Relaxed point defects in PdGeS3 (C2/m)

Each is one defect in a periodic cell, named by the atoms that it adds and removes. Nearby atoms may have rearranged, and its site needn't be the most stable one. Unless it was free, the lattice is the bulk crystal's, which may come from another functional.

P in place of one S atom (Ge10PPd10S29, charge +1), loosely relaxed in r2SCAN+rVV10:
50
Lattice="4.4528 -1.7311 8.723 7.0923 8.6557 0.011 -7.0923 8.6557 -0.011" pbc="T T T"
S -1.908 6.85 0.156
S -1.938 10.421 0.171
S -1.936 3.425 0.259
S 5.174 8.639 0.274
S -1.936 13.845 0.261
Ge -1.589 8.633 1.407
Ge -1.65 5.156 1.63
Ge -1.657 12.121 1.632
Ge 5.47 6.916 1.664
Ge 5.471 10.359 1.667
S 0.469 1.723 2.478
S 0.417 5.186 2.479
S 0.406 8.648 2.495
S 0.414 12.094 2.475
S 0.47 15.555 2.472
S 3.745 3.454 3.12
S 3.763 6.93 3.115
S 3.764 10.394 3.117
S 3.751 13.863 3.115
P -2.793 8.654 3.386
Pd 0.352 3.456 4.06
Pd 0.282 6.926 4.056
Pd 7.512 8.646 4.057
Pd 0.293 10.376 4.056
Pd 0.359 13.837 4.054
Pd 4.084 8.669 4.648
Pd 4.162 1.76 4.679
Pd 4.062 5.209 4.655
Pd -2.964 6.91 4.678
Pd 4.064 12.122 4.661
S 0.706 1.733 5.587
S 0.606 5.206 5.593
S 7.812 6.915 5.589
S 0.656 8.655 5.602
S 0.615 12.108 5.596
S 4.018 6.946 6.221
S 4.007 10.401 6.224
S 4.035 0.016 6.295
S 3.925 3.537 6.299
S 3.926 13.799 6.315
Ge 6.106 6.949 7.046
Ge 6.019 3.492 7.098
Ge -1.074 5.195 7.093
Ge -0.986 8.676 7.133
Ge 6.091 10.398 7.058
S 6.367 8.667 8.446
S 6.364 1.774 8.497
S 6.388 5.231 8.451
S -0.724 6.923 8.489
S 6.377 12.116 8.459

P in place of one S atom (Ge10PPd10S29, atomic moments summing to 0.7 μB), relaxed in r2SCAN+rVV10:
50
Lattice="4.4528 -1.7311 8.723 7.0923 8.6557 0.011 -7.0923 8.6557 -0.011" pbc="T T T"
S -1.856 3.43 0.216
S 5.214 8.64 0.24
S -1.862 13.832 0.226
S -1.935 6.915 0.269
S -1.936 10.358 0.273
Ge -1.661 5.161 1.631
Ge 5.474 6.901 1.633
Ge 5.462 10.368 1.64
Ge -1.664 12.108 1.639
Ge -1.672 8.634 1.675
S 0.437 1.718 2.493
S 0.404 5.185 2.507
S 0.403 8.641 2.514
S 0.402 12.095 2.51
S 0.445 15.562 2.493
S 3.717 3.542 3.068
S 3.773 6.943 3.095
S -3.379 8.657 3.13
S 3.758 10.38 3.098
S 3.716 13.773 3.062
Pd 0.351 3.453 4.077
Pd 0.332 6.918 4.094
Pd 7.449 8.647 4.081
Pd 0.331 10.375 4.096
Pd 0.353 13.841 4.078
Pd 4.105 5.225 4.641
Pd -3.039 6.897 4.646
Pd 4.118 8.666 4.637
Pd 4.102 12.105 4.644
Pd 4.027 1.775 4.659
S 0.696 1.725 5.604
S 0.696 5.186 5.61
S 7.793 6.925 5.617
S 0.715 8.653 5.613
S 0.692 12.121 5.611
P -2.983 8.664 6.049
S 4.011 3.508 6.239
S 4.033 6.951 6.227
S 4.028 10.39 6.232
S 4.022 13.833 6.238
Ge 6.089 3.486 7.089
Ge -0.994 5.205 7.082
Ge 6.1 6.947 7.087
Ge -0.962 8.669 7.131
Ge 6.098 10.4 7.086
S 6.417 1.776 8.492
S 6.369 5.219 8.477
S -0.68 6.914 8.489
S 6.378 8.673 8.478
S 6.389 12.124 8.475

P in place of one S atom (Ge10PPd10S29, charge -1), relaxed in r2SCAN+rVV10:
50
Lattice="4.4528 -1.7311 8.723 7.0923 8.6557 0.011 -7.0923 8.6557 -0.011" pbc="T T T"
S -1.828 3.431 0.203
S 5.217 8.626 0.248
S -1.856 13.835 0.233
S -1.928 6.922 0.287
S -1.942 10.36 0.297
Ge -1.644 5.156 1.634
Ge 5.464 6.899 1.647
Ge 5.485 10.369 1.623
Ge -1.69 8.636 1.709
Ge -1.661 12.114 1.655
S 0.46 1.712 2.476
S 0.435 5.178 2.476
S 0.41 8.647 2.496
S 0.422 12.105 2.487
S 0.445 15.568 2.484
S 3.733 3.534 3.081
S 3.766 6.932 3.114
S 3.79 10.385 3.098
S 3.76 13.788 3.072
S -3.379 8.658 3.176
Pd 0.362 3.454 4.057
Pd 0.367 6.917 4.063
Pd 7.453 8.649 4.073
Pd 0.362 10.38 4.073
Pd 0.361 13.843 4.065
Pd 4.121 8.666 4.643
Pd 4.116 12.117 4.649
Pd 4.046 1.751 4.689
Pd 4.105 5.215 4.66
Pd -3.044 6.92 4.673
S 0.69 1.733 5.594
S 0.699 5.186 5.588
S 7.783 6.925 5.61
S 0.698 8.651 5.6
S 0.703 12.126 5.597
P 3.84 0.017 6.208
S 4.022 6.952 6.24
S 4.025 10.396 6.235
S 4.023 13.84 6.247
S 4.029 3.498 6.253
Ge -1.108 8.677 6.988
Ge 6.102 3.472 7.085
Ge -0.995 5.222 7.066
Ge 6.095 6.947 7.083
Ge 6.098 10.409 7.081
S 6.441 1.734 8.424
S -0.674 6.955 8.413
S 6.391 5.219 8.467
S 6.383 8.678 8.472
S 6.414 12.133 8.458
